Relaxed structures from a DFT study of an N dangling bond (backed by two Si) near the interface of Si3N4 on the polar faces of Al0.25Ga0.75N

They can include metastable forms and reference structures, such as a clean host or a free molecule. Learned potentials proposed many of the starting structures, and made any amorphous part.

A reaction's end (Al20Ga55H22N146Si50, net moment 1 μB), relaxed in r2SCAN:
293
Lattice="11.4786 0 0 -0.4415 11.4701 0 -0.3003 -0.2072 23.7841" pbc="T T T"
H 7.328 10.321 0.011
N 10.196 1.194 0.475
N 0.042 6.632 0.535
N 9.174 4.409 0.676
N 6.99 1.983 0.778
N 3.832 2.718 0.83
N 0.749 3.522 0.834
N 6.092 5.029 0.764
N 2.128 8.901 0.844
N 4.304 11.08 0.768
N 1.641 0.417 0.949
N 3.102 5.808 0.939
N 8.311 7.37 0.92
N 5.248 8.044 0.904
N 10.579 9.683 0.879
N 7.483 10.423 1.002
Ga 8.744 2.494 1.235
Ga 10.15 7.864 1.336
Al 9.263 10.968 1.332
Ga 6.542 0.276 1.41
Ga 3.362 0.897 1.436
Al 0.406 1.677 1.351
Ga 5.689 3.189 1.394
Ga 10.952 4.873 1.395
Ga 7.838 5.571 1.446
Al 4.764 6.271 1.446
Ga 1.792 7.051 1.37
Al 0.848 10.191 1.434
Ga 2.578 4.1 1.452
Ga 6.992 8.634 1.536
Ga 3.905 9.332 1.491
N 8.791 2.517 3.247
N 9.227 10.943 3.246
N 0.359 1.756 3.268
N 10.966 4.847 3.307
N 10.105 7.841 3.297
N 0.871 10.081 3.34
N 6.529 0.206 3.36
N 3.495 0.958 3.382
N 5.663 3.323 3.352
N 2.577 4.058 3.399
N 7.826 5.548 3.367
N 4.826 6.33 3.367
N 1.738 7.114 3.368
N 6.951 8.614 3.444
N 3.901 9.322 3.416
Ga 1.688 0.451 3.922
Ga 10.099 1.247 3.944
Ga 6.999 2.013 3.924
Ga 9.203 4.287 3.947
Al 3.043 5.83 3.921
Ga 10.551 9.651 3.928
Ga 3.905 2.757 3.984
Ga 0.806 3.519 3.962
Al 6.088 5.057 3.97
Ga -0.03 6.609 3.99
Ga 8.335 7.344 3.975
Al 5.22 8.079 4.009
Al 2.143 8.857 3.998
Ga 7.456 10.436 3.968
Ga 4.348 11.146 4.029
N 3 5.845 5.846
N 1.695 0.464 5.893
N 10.099 1.231 5.895
N 6.988 1.958 5.896
N 3.897 2.753 5.926
N 0.776 3.546 5.917
N 9.254 4.301 5.897
N 6.107 5.044 5.855
N -0.029 6.559 5.941
N 8.336 7.361 5.911
N 5.193 8.13 5.889
N 2.168 8.852 5.898
N 10.538 9.653 5.881
N 7.422 10.457 5.919
N 4.371 11.131 5.981
Al 6.548 0.215 6.528
Ga 8.761 2.501 6.51
Ga 5.671 3.26 6.529
Ga 2.57 4.053 6.52
Al 10.984 4.803 6.519
Ga 7.874 5.558 6.493
Ga 4.775 6.321 6.514
Al 1.723 7.096 6.49
Ga 10.115 7.875 6.529
Ga 6.978 8.645 6.502
Al 3.896 9.367 6.521
Ga 0.834 10.147 6.546
Ga 9.213 10.917 6.539
Ga 3.456 0.966 6.561
Ga 0.386 1.74 6.558
N 6.537 0.217 8.432
N 10.992 4.791 8.415
N 7.827 5.554 8.429
N 1.727 7.097 8.379
N 6.946 8.627 8.445
N 3.923 9.331 8.41
N 3.423 1.003 8.523
N 0.418 1.702 8.528
N 8.757 2.503 8.452
N 5.631 3.285 8.488
N 2.612 4.008 8.481
N 4.828 6.317 8.473
N 10.107 7.912 8.47
N 0.848 10.193 8.52
N 9.213 10.916 8.491
Ga 9.2 4.313 9.025
Al 6.107 5.034 9.046
Ga -0.038 6.604 9.024
Ga 8.316 7.361 9.011
Al 5.223 8.092 9.026
Ga 10.088 1.237 9.107
Ga 6.981 1.999 9.089
Al 3.899 2.758 9.1
Ga 0.842 3.518 9.13
Ga 3.021 5.815 9.087
Ga 2.155 8.859 9.109
Ga 7.428 10.41 9.08
Ga 4.31 11.136 9.062
Al 1.719 0.455 9.167
Ga 10.56 9.694 9.186
N 9.193 4.314 10.948
N 6.128 5.003 10.939
N -0.018 6.644 10.946
N 8.343 7.383 10.919
N 5.21 8.089 10.912
N 3.902 2.767 10.999
N 2.964 5.843 11.033
N 7.43 10.413 11.041
N 4.262 11.051 11.002
N 1.687 0.456 11.093
N 10.068 1.297 11.051
N 7.038 1.982 11.06
N 0.817 3.497 11.13
N 2.179 8.807 11.076
N 10.558 9.757 11.206
Ga 10.966 4.868 11.523
Ga 6.464 0.168 11.585
Al 8.785 2.58 11.575
Ga 5.669 3.232 11.627
Ga 7.859 5.622 11.577
Ga 4.782 6.274 11.55
Ga 10.098 7.902 11.597
Ga 6.982 8.598 11.557
Al 3.927 9.269 11.602
Ga 3.476 0.971 11.708
Al 0.351 1.709 11.652
Al 1.669 7.072 11.672
Ga 2.602 4.059 11.779
Ga 9.13 11.027 11.752
Ga 0.943 10.119 11.864
H 0.225 1.512 13.229
H 3.727 1.13 13.287
N 6.09 0.009 13.416
N 8.938 2.948 13.381
N 10.789 5.203 13.449
N 5.003 6.112 13.448
N 6.975 8.285 13.444
N 8.07 5.772 13.492
N 1.39 7.153 13.543
N 9.988 7.82 13.491
N 4.054 8.696 13.55
N 5.572 3.146 13.721
N 2.948 4.28 13.653
N 9.018 0 13.797
N 1.573 9.834 13.809
H 6.544 3.397 13.938
H -0.021 4.537 13.868
Si 9.143 4.568 13.929
H 4.258 9.63 13.944
Si 8.39 7.417 13.999
Si 5.485 7.621 14.036
Si -0.218 6.843 14.111
Si 4.551 4.66 14.206
H 0.439 2.654 14.29
Si 2.379 8.346 14.309
H 9.318 10.975 14.349
Si 5.598 1.346 14.439
Si 6.953 11.187 14.478
Si 8.833 1.725 14.56
N 0.546 3.392 15
N 7.254 1.388 15.138
Si 2.167 3.903 15.115
Si 0.892 10.608 15.101
N 1.521 0.81 15.369
N 10.666 10.652 15.522
N 9.196 4.324 15.598
N 3.365 2.744 15.703
N 5.684 7.657 15.748
N 8.457 7.856 15.706
N 4.652 0.469 15.763
N 10.089 1.841 15.763
N 6.584 10.18 15.781
N 4.704 4.842 15.938
N -0.389 6.794 15.863
Si 10.611 3.461 16.023
N 2.803 8.047 15.999
Si -0.107 0.812 16.127
Si 3.017 1.183 16.137
H 9.037 5.119 16.202
N 1.944 5.258 16.242
Si 7.03 8.591 16.285
Si 9.798 7.585 16.74
Si 4.367 7.931 16.741
N 1.279 10.025 16.742
Si 4.534 3.351 16.833
Si 5.261 10.868 16.767
H 6.42 2.073 16.918
Si 3.438 5.4 17.046
Si 0.494 5.757 17.001
Si -0.372 10.202 17.143
Si 2.505 9.167 17.44
N 4.241 9.579 17.376
N 11.067 4.215 17.464
N 5.694 2.375 17.575
H 6.802 6.046 17.684
N -0.153 0.32 17.85
N 2.587 1.359 17.785
N 10.289 8.918 17.778
N 9.39 6.44 17.94
N 4.052 6.705 17.946
N 6.844 0.127 18.021
N 3.488 4.011 18.049
N 7.077 8.769 18
H 2.022 0.625 18.186
N 0.598 6.754 18.439
H 8.755 2.139 18.465
Si 7.919 5.992 18.64
Si 7.364 10.366 18.721
Si 2.663 2.74 18.787
Si 10.057 3.888 18.903
Si 5.909 1.283 19
N 9.636 2.208 18.969
N 8.348 4.432 19.193
Si 10.561 6.517 19.223
N 2.119 8.848 19.176
Si 10.358 0.687 19.27
N 8.967 10.674 19.348
Si 10.101 9.301 19.475
Si 6.488 8.133 19.559
Si 4.266 6.28 19.668
N 4.968 -0.055 19.802
N 1.289 3.035 19.817
Si 1.601 7.275 19.789
N 10.92 4.983 19.93
N 3.803 2.314 19.976
N 5.42 4.909 20.014
N 2.557 5.865 20.125
N 7.483 6.867 20.094
N 4.884 7.928 20.118
N 6.392 2.479 20.228
N 9.889 7.781 20.17
N 6.622 9.763 20.157
Si 7.106 4.044 20.291
N 2.14 0.329 20.359
N -0.015 9.901 20.376
Si 1.718 10.074 20.406
Si 1.117 4.658 20.466
Si 3.769 0.754 20.645
Si 4.888 3.379 20.608
Si 4.759 9.739 20.643
Si 1.117 1.599 20.901
N 10.98 0.943 20.981
H -0.397 10.65 20.965
Si 8.683 7.356 21.302
N 0.697 7.378 21.41
H 0.157 8.243 21.372
N 3.125 9.88 21.518
Si 7.216 10.136 21.751
N 8.336 0.303 21.997
N 7.345 4.321 22.03
N 0.764 4.833 22.18
N 9.536 6.036 22.213
N 8.176 8.762 22.151
N 5.511 10.15 22.248
N 4.067 0.948 22.325
H 7.531 0.882 22.264
N 4.503 3.653 22.266
H 9.575 9.672 22.285
Si 9.808 1.231 22.371
N 1.661 2.299 22.389
N 10.103 3.028 22.378
H 5.474 6.144 22.391
Si -0.165 6.25 22.5
Si 8.955 4.398 22.686
Si 5.763 4.753 22.795
Si 4.032 10.831 22.803
Si 3.416 2.417 22.894
Si 0.362 3.35 22.893
H 1.892 8.683 23.605
H 10.254 9.537 23.615
H 7.953 7.292 23.692
H 4.974 7.894 23.667

A reaction's end (Al20Ga55H22N146Si50, net moment 1 μB), relaxed in HSE06:
293
Lattice="11.4786 0 0 -0.4415 11.4701 0 -0.3003 -0.2072 23.7841" pbc="T T T"
H 7.367 10.308 0.024
N 10.208 1.19 0.474
N 0.04 6.633 0.534
N 9.182 4.405 0.669
N 6.999 1.978 0.797
N 3.837 2.717 0.831
N 0.756 3.522 0.834
N 6.096 5.026 0.762
N 4.308 11.075 0.765
N 8.316 7.37 0.926
N 5.252 8.042 0.916
N 2.127 8.902 0.859
N 10.578 9.674 0.917
N 1.644 0.409 0.968
N 3.104 5.808 0.962
N 7.489 10.418 1.018
Ga 8.754 2.491 1.236
Ga 6.548 0.269 1.414
Ga 3.37 0.895 1.436
Al 0.412 1.676 1.356
Ga 5.695 3.189 1.394
Ga 10.957 4.87 1.392
Ga 7.842 5.57 1.439
Ga 1.792 7.051 1.377
Ga 10.146 7.85 1.36
Al 9.266 10.97 1.351
Ga 2.583 4.096 1.457
Al 4.769 6.268 1.453
Ga 6.997 8.629 1.548
Ga 3.909 9.329 1.497
Al 0.854 10.19 1.468
N 8.798 2.514 3.249
N 0.363 1.756 3.274
N 10.968 4.845 3.306
N 10.107 7.835 3.315
N 9.232 10.94 3.261
N 6.532 0.202 3.365
N 3.501 0.956 3.383
N 5.668 3.32 3.353
N 2.58 4.054 3.404
N 7.831 5.544 3.363
N 4.831 6.327 3.374
N 1.737 7.112 3.374
N 3.904 9.32 3.422
N 0.874 10.078 3.362
N 6.954 8.611 3.456
Ga 1.695 0.452 3.926
Ga 10.104 1.246 3.949
Ga 7.004 2.01 3.922
Ga 9.207 4.284 3.948
Al 3.046 5.828 3.919
Ga 10.553 9.645 3.943
Ga 3.91 2.756 3.986
Ga 0.807 3.52 3.964
Al 6.094 5.053 3.971
Ga -0.027 6.603 3.999
Ga 8.333 7.337 3.983
Al 5.222 8.077 4.015
Al 2.149 8.85 4.008
Ga 7.456 10.434 3.975
Ga 4.351 11.143 4.034
N 3.002 5.841 5.847
N 1.698 0.462 5.897
N 10.101 1.227 5.899
N 6.991 1.955 5.896
N 3.898 2.749 5.928
N 0.778 3.543 5.918
N 9.255 4.298 5.899
N 6.11 5.04 5.857
N -0.027 6.555 5.947
N 8.337 7.357 5.918
N 5.196 8.127 5.894
N 2.17 8.848 5.906
N 10.539 9.649 5.892
N 7.424 10.453 5.925
N 4.372 11.128 5.985
Al 6.55 0.212 6.531
Ga 8.763 2.497 6.511
Ga 5.672 3.256 6.529
Ga 2.572 4.049 6.519
Al 10.985 4.798 6.523
Ga 7.876 5.554 6.496
Ga 4.777 6.317 6.512
Al 1.726 7.09 6.493
Ga 10.116 7.87 6.535
Ga 6.978 8.642 6.506
Al 3.899 9.363 6.524
Ga 0.836 10.145 6.549
Ga 9.213 10.915 6.545
Ga 3.457 0.964 6.564
Ga 0.388 1.738 6.56
N 6.537 0.214 8.434
N 10.992 4.786 8.418
N 7.827 5.55 8.431
N 1.727 7.092 8.382
N 6.946 8.624 8.448
N 3.924 9.327 8.413
N 3.424 0.999 8.525
N 0.417 1.698 8.528
N 8.757 2.499 8.453
N 5.631 3.281 8.487
N 2.612 4.005 8.48
N 4.827 6.312 8.471
N 10.106 7.907 8.475
N 0.847 10.189 8.521
N 9.212 10.912 8.495
Ga 9.199 4.307 9.024
Al 6.106 5.029 9.046
Ga -0.039 6.599 9.023
Ga 8.313 7.356 9.012
Al 5.222 8.086 9.025
Ga 10.088 1.233 9.107
Ga 6.98 1.997 9.089
Al 3.898 2.756 9.101
Ga 0.844 3.513 9.129
Ga 3.022 5.811 9.087
Ga 2.154 8.854 9.106
Ga 7.427 10.407 9.083
Ga 4.311 11.131 9.062
Al 1.718 0.451 9.166
Ga 10.56 9.691 9.189
N 9.193 4.309 10.946
N 6.124 4.997 10.939
N -0.022 6.638 10.945
N 8.339 7.377 10.919
N 5.207 8.081 10.911
N 10.066 1.293 11.05
N 3.9 2.764 11
N 2.961 5.839 11.034
N 7.427 10.409 11.045
N 4.262 11.044 11.002
N 1.685 0.45 11.089
N 7.034 1.978 11.058
N 0.818 3.495 11.124
N 2.174 8.804 11.073
N 10.554 9.752 11.208
Ga 10.965 4.862 11.52
Ga 6.462 0.165 11.588
Al 0.351 1.707 11.644
Al 8.783 2.576 11.571
Ga 5.666 3.227 11.625
Ga 7.857 5.614 11.571
Ga 4.779 6.268 11.551
Ga 10.093 7.897 11.597
Ga 6.978 8.592 11.555
Al 3.922 9.261 11.594
Ga 3.473 0.964 11.702
Al 1.664 7.069 11.669
Ga 2.6 4.056 11.78
Ga 9.128 11.025 11.752
Ga 0.939 10.115 11.861
H 0.234 1.513 13.223
H 3.71 1.123 13.285
N 6.091 0.026 13.421
N 8.934 2.945 13.375
N 10.789 5.195 13.446
N 5.002 6.1 13.448
N 6.966 8.271 13.439
N 8.066 5.759 13.483
N 1.379 7.155 13.54
N 9.976 7.805 13.488
N 4.047 8.685 13.544
N 5.565 3.14 13.729
N 2.94 4.282 13.657
N 9.015 0.007 13.802
N 1.568 9.833 13.807
H 6.534 3.396 13.943
H -0.026 4.532 13.872
Si 9.145 4.562 13.921
H 4.254 9.617 13.936
Si 8.377 7.399 13.991
Si 5.476 7.611 14.03
Si -0.227 6.835 14.105
Si 4.541 4.652 14.212
H 0.447 2.657 14.306
Si 2.373 8.346 14.301
Si 5.605 1.356 14.448
H 9.315 10.987 14.355
Si 6.951 11.198 14.482
Si 8.836 1.729 14.559
N 0.55 3.396 15.01
N 7.258 1.393 15.145
Si 2.167 3.914 15.125
Si 0.892 10.609 15.1
N 1.529 0.809 15.374
N 10.671 10.664 15.511
N 9.196 4.32 15.589
N 3.364 2.754 15.707
N 5.675 7.657 15.741
N 8.435 7.831 15.696
N 4.655 0.484 15.764
N 10.095 1.849 15.752
N 6.581 10.182 15.778
N 4.69 4.846 15.943
N -0.401 6.784 15.855
Si 10.611 3.468 16.023
N 2.802 8.048 15.992
Si -0.103 0.818 16.118
Si 3.02 1.192 16.141
H 9.023 5.11 16.193
N 1.934 5.265 16.254
Si 7.021 8.59 16.277
Si 9.781 7.573 16.719
Si 4.366 7.933 16.737
N 1.267 10.017 16.74
Si 4.526 3.357 16.839
Si 5.262 10.876 16.764
H 6.406 2.069 16.917
Si 0.478 5.764 17.005
Si 3.428 5.404 17.052
Si -0.38 10.21 17.139
Si 2.505 9.164 17.413
N 4.232 9.584 17.36
N 11.06 4.228 17.465
N 5.683 2.375 17.573
H 6.81 6.045 17.676
N 10.234 8.925 17.719
N -0.158 0.331 17.83
N 2.582 1.367 17.787
N 9.397 6.445 17.945
N 4.046 6.712 17.946
N 6.828 0.132 18.018
N 7.066 8.777 17.993
N 3.488 4.018 18.059
H 1.992 0.644 18.17
N 0.591 6.784 18.434
H 8.761 2.148 18.529
Si 7.926 5.991 18.635
Si 7.35 10.373 18.715
Si 2.667 2.741 18.796
Si 10.066 3.9 18.907
Si 5.898 1.296 18.999
N 9.666 2.216 18.984
N 8.357 4.434 19.194
Si 10.559 6.544 19.229
N 2.162 8.839 19.172
Si 10.384 0.683 19.275
N 8.959 10.688 19.329
Si 10.068 9.314 19.404
Si 6.494 8.132 19.555
Si 4.266 6.289 19.666
N 4.98 -0.05 19.807
N 1.299 3.043 19.829
Si 1.595 7.279 19.787
N 10.933 5.004 19.925
N 3.821 2.313 19.971
N 5.421 4.921 20.023
N 0.093 9.885 20.026
N 2.552 5.875 20.125
N 7.493 6.864 20.079
N 4.889 7.934 20.114
N 6.396 2.496 20.218
N 9.886 7.825 20.177
N 6.63 9.761 20.157
Si 7.108 4.061 20.289
N 2.16 0.35 20.371
Si 1.756 10.109 20.372
Si 1.121 4.669 20.467
Si 4.896 3.385 20.608
Si 4.779 9.751 20.642
Si 3.788 0.76 20.659
Si 1.124 1.599 20.907
N 11.004 0.915 20.975
Si 8.668 7.371 21.31
H 0.108 8.223 21.327
N 0.684 7.39 21.399
N 3.138 9.901 21.502
Si 7.234 10.082 21.764
N 8.38 0.253 22.021
N 7.35 4.326 22.028
H 10.582 10.235 22.111
N 0.766 4.838 22.181
N 9.541 6.033 22.201
N 8.12 8.702 22.184
H 9.952 9.823 22.158
N 5.519 10.154 22.246
H 7.583 0.81 22.345
N 4.082 0.954 22.335
N 4.508 3.654 22.265
Si 9.829 1.225 22.361
N 1.669 2.302 22.394
N 10.116 3.018 22.374
H 5.473 6.144 22.394
Si -0.175 6.247 22.495
Si 8.962 4.398 22.679
Si 5.767 4.753 22.791
Si 4.047 10.835 22.799
Si 3.423 2.421 22.895
Si 0.369 3.351 22.893
H 1.883 8.697 23.623
H 7.965 7.336 23.702
H 4.985 7.887 23.681
H 10.305 9.489 23.683

A reaction's end (Al20Ga55H22N146Si50, net moment 1 μB), relaxed in HSE06:
293
Lattice="11.4786 0 0 -0.4415 11.4701 0 -0.3003 -0.2072 23.7841" pbc="T T T"
H 7.429 10.309 0.047
N 0.023 6.624 0.53
N 9.159 4.405 0.67
N 6.941 1.993 0.837
N 3.791 2.713 0.81
N 0.727 3.497 0.82
N 6.065 5.026 0.759
N 4.287 11.076 0.755
N 8.285 7.376 0.92
N 5.214 8.04 0.915
N 2.088 8.91 0.86
N 10.518 9.696 0.893
N 1.603 0.429 1.007
N 3.074 5.806 0.961
N 7.458 10.41 1.049
N 10.08 1.229 1.139
Ga 8.658 2.533 1.335
Ga 10.125 7.85 1.344
Ga 6.522 0.271 1.424
Ga 3.344 0.891 1.437
Ga 5.637 3.196 1.405
Ga 2.549 4.093 1.448
Ga 10.936 4.857 1.39
Ga 7.816 5.574 1.434
Ga 1.765 7.053 1.379
Al 0.406 1.695 1.483
Al 4.739 6.266 1.452
Ga 3.874 9.334 1.494
Al 0.805 10.199 1.458
Al 9.202 10.911 1.528
Ga 6.955 8.622 1.554
N 8.746 2.528 3.34
N 10.948 4.834 3.309
N 10.088 7.827 3.307
N 6.512 0.194 3.382
N 3.483 0.951 3.388
N 0.366 1.762 3.376
N 5.63 3.321 3.366
N 2.555 4.053 3.4
N 7.808 5.545 3.362
N 4.807 6.324 3.373
N 1.716 7.108 3.376
N 3.88 9.318 3.421
N 0.841 10.071 3.362
N 9.197 10.891 3.392
N 6.924 8.601 3.462
Al 3.026 5.823 3.919
Ga 1.687 0.436 3.956
Ga 10.077 1.244 3.983
Ga 6.958 2.007 3.956
Ga 3.879 2.753 3.997
Ga 0.795 3.533 4.004
Ga 9.184 4.297 3.978
Al 6.071 5.052 3.976
Ga -0.048 6.594 3.998
Ga 8.312 7.335 3.984
Al 5.194 8.07 4.018
Al 2.125 8.847 4.008
Ga 10.544 9.615 3.992
Ga 7.409 10.414 4.026
Ga 4.33 11.138 4.042
N 2.989 5.834 5.848
N 1.69 0.449 5.921
N 10.085 1.224 5.933
N 6.966 1.949 5.924
N 3.879 2.744 5.938
N 0.767 3.546 5.949
N 9.243 4.303 5.923
N 6.097 5.037 5.862
N -0.041 6.549 5.948
N 8.324 7.355 5.92
N 5.18 8.121 5.897
N 2.157 8.843 5.907
N 10.534 9.634 5.928
N 7.399 10.444 5.964
N 4.355 11.122 5.993
Ga 8.746 2.496 6.523
Ga 5.652 3.255 6.54
Ga 2.562 4.048 6.535
Al 10.974 4.799 6.542
Ga 7.86 5.555 6.506
Ga 4.762 6.313 6.516
Al 1.714 7.084 6.492
Ga 6.961 8.63 6.52
Al 3.886 9.357 6.529
Al 6.529 0.206 6.554
Ga 3.446 0.958 6.578
Ga 0.378 1.732 6.572
Ga 10.103 7.857 6.551
Ga 0.83 10.135 6.572
Ga 9.2 10.907 6.558
N 10.988 4.784 8.432
N 7.82 5.548 8.438
N 1.722 7.085 8.38
N 3.921 9.321 8.416
N 6.527 0.209 8.451
N 3.421 0.994 8.537
N 0.415 1.694 8.54
N 8.75 2.497 8.463
N 5.623 3.28 8.495
N 2.609 4.001 8.491
N 4.822 6.308 8.474
N 10.101 7.898 8.487
N 6.942 8.614 8.458
N 0.847 10.182 8.538
N 9.207 10.905 8.506
Ga 9.193 4.306 9.028
Ga -0.039 6.595 9.03
Ga 8.309 7.35 9.023
Al 5.219 8.081 9.03
Ga 10.083 1.229 9.108
Ga 6.973 1.994 9.092
Al 3.894 2.751 9.108
Ga 0.841 3.509 9.136
Al 6.102 5.027 9.051
Ga 3.019 5.808 9.089
Ga 2.155 8.844 9.109
Ga 7.422 10.4 9.086
Ga 4.304 11.124 9.072
Al 1.716 0.447 9.176
Ga 10.556 9.684 9.194
N 9.196 4.311 10.948
N 6.131 4.993 10.941
N 8.346 7.373 10.927
N 5.216 8.079 10.913
N 10.069 1.29 11.048
N 3.904 2.757 11.004
N 2.969 5.835 11.032
N -0.013 6.634 10.95
N 7.432 10.403 11.044
N 4.263 11.037 11.009
N 1.689 0.447 11.098
N 7.036 1.973 11.057
N 0.823 3.491 11.13
N 2.185 8.791 11.068
N 10.561 9.747 11.208
Ga 10.969 4.857 11.52
Ga 4.787 6.267 11.547
Ga 6.468 0.159 11.583
Al 0.351 1.704 11.643
Al 8.784 2.575 11.559
Ga 5.672 3.222 11.622
Ga 7.861 5.613 11.58
Ga 10.103 7.892 11.598
Ga 6.987 8.59 11.559
Al 3.93 9.254 11.599
Ga 3.48 0.96 11.71
Al 1.675 7.061 11.668
Ga 9.133 11.02 11.746
Ga 2.61 4.053 11.776
Ga 0.952 10.103 11.848
H 0.22 1.519 13.222
H 3.736 1.126 13.288
N 6.108 0.018 13.415
N 8.934 2.948 13.358
N 10.802 5.189 13.446
N 5.032 6.101 13.437
N 6.994 8.276 13.444
N 8.084 5.763 13.493
N 1.403 7.138 13.541
N 10.002 7.802 13.488
N 4.079 8.67 13.543
N 2.97 4.287 13.645
N 5.592 3.137 13.718
N 9.029 -0.003 13.779
N 1.632 9.812 13.766
H 6.565 3.391 13.922
H -0.007 4.528 13.864
Si 9.157 4.558 13.919
H 4.275 9.605 13.934
Si 8.406 7.404 13.997
Si 5.507 7.607 14.029
Si -0.205 6.829 14.102
Si 4.573 4.653 14.195
H 0.485 2.67 14.273
Si 2.408 8.323 14.295
H 9.338 10.978 14.32
Si 5.632 1.354 14.436
Si 8.854 1.721 14.528
Si 6.971 11.188 14.472
N 0.59 3.389 14.998
Si 0.963 10.598 15.047
N 7.285 1.386 15.132
Si 2.205 3.917 15.114
N 1.59 0.802 15.296
N 10.73 10.642 15.414
N 9.215 4.3 15.585
N 10.139 1.836 15.687
N 3.41 2.763 15.687
N 5.703 7.656 15.739
N 8.475 7.85 15.701
N 4.687 0.486 15.751
N 6.605 10.181 15.774
N 4.734 4.859 15.921
N -0.372 6.782 15.851
Si -0.046 0.807 16
Si 10.642 3.454 15.998
N 2.827 8.036 15.99
Si 3.06 1.197 16.102
H 9.061 5.096 16.187
N 1.972 5.258 16.248
Si 7.047 8.59 16.273
Si 9.821 7.578 16.726
Si 4.392 7.942 16.734
N 1.31 10.025 16.693
Si 4.582 3.369 16.811
Si 5.284 10.877 16.758
H 6.448 2.058 16.902
Si 3.474 5.415 17.033
Si 0.511 5.754 16.99
Si -0.35 10.199 17.047
N 11.083 4.231 17.433
Si 2.52 9.165 17.416
N 4.249 9.589 17.351
N 5.733 2.385 17.555
N -0.112 0.328 17.704
N 2.603 1.385 17.737
H 6.815 6.078 17.696
N 10.328 8.926 17.731
N 9.412 6.441 17.932
N 4.077 6.718 17.942
N 6.842 0.135 18.006
N 3.559 4.032 18.036
N 7.083 8.775 17.986
H 2.06 0.646 18.154
H 8.721 2.21 18.252
N 0.612 6.749 18.428
Si 7.938 6.023 18.646
Si 2.737 2.756 18.745
Si 7.375 10.376 18.692
N 9.594 2.237 18.768
Si 10.047 3.918 18.844
Si 10.359 0.733 19.032
Si 5.907 1.304 18.991
N 8.357 4.461 19.196
Si 10.577 6.521 19.22
N 2.117 8.854 19.156
N 8.999 10.707 19.229
Si 10.126 9.327 19.428
Si 6.514 8.146 19.553
Si 4.286 6.297 19.662
N 5.011 -0.066 19.796
N 1.391 3.091 19.77
Si 1.61 7.279 19.769
N 3.886 2.275 19.909
N 10.935 4.97 19.905
N 5.431 4.917 20.027
N 2.577 5.886 20.12
N 7.509 6.887 20.098
N 9.905 7.808 20.139
N 4.909 7.946 20.108
N 6.67 9.772 20.148
N 6.426 2.494 20.224
N 2.173 0.334 20.293
Si 7.106 4.08 20.285
Si 1.144 4.679 20.449
N -0.017 9.924 20.391
Si 1.73 10.08 20.384
Si 3.798 0.727 20.627
N 11.027 1.055 20.632
Si 4.91 3.369 20.603
Si 4.801 9.755 20.634
Si 1.168 1.643 20.771
H -0.364 10.776 20.834
Si 8.707 7.405 21.307
H 0.134 8.211 21.337
N 0.687 7.357 21.384
N 3.149 9.904 21.491
Si 7.274 10.12 21.748
N 8.411 0.317 21.906
H 7.61 0.952 21.898
Si 9.92 1.236 21.984
N 7.329 4.334 22.029
N 4.482 3.641 22.247
N 0.754 4.802 22.168
N 9.539 6.026 22.194
N 8.222 8.778 22.169
N 5.545 10.172 22.235
N 4.064 0.946 22.308
N 1.639 2.269 22.327
N 10.079 2.983 22.36
H 5.434 6.138 22.391
Si -0.176 6.224 22.484
Si 8.938 4.387 22.676
Si 5.738 4.748 22.786
Si 4.056 10.835 22.788
Si 3.392 2.404 22.87
Si 0.345 3.304 22.873
H 10.713 0.573 23.064
H 1.845 8.699 23.624
H 7.938 7.33 23.695
H 4.95 7.883 23.68
H 10.124 9.521 23.658
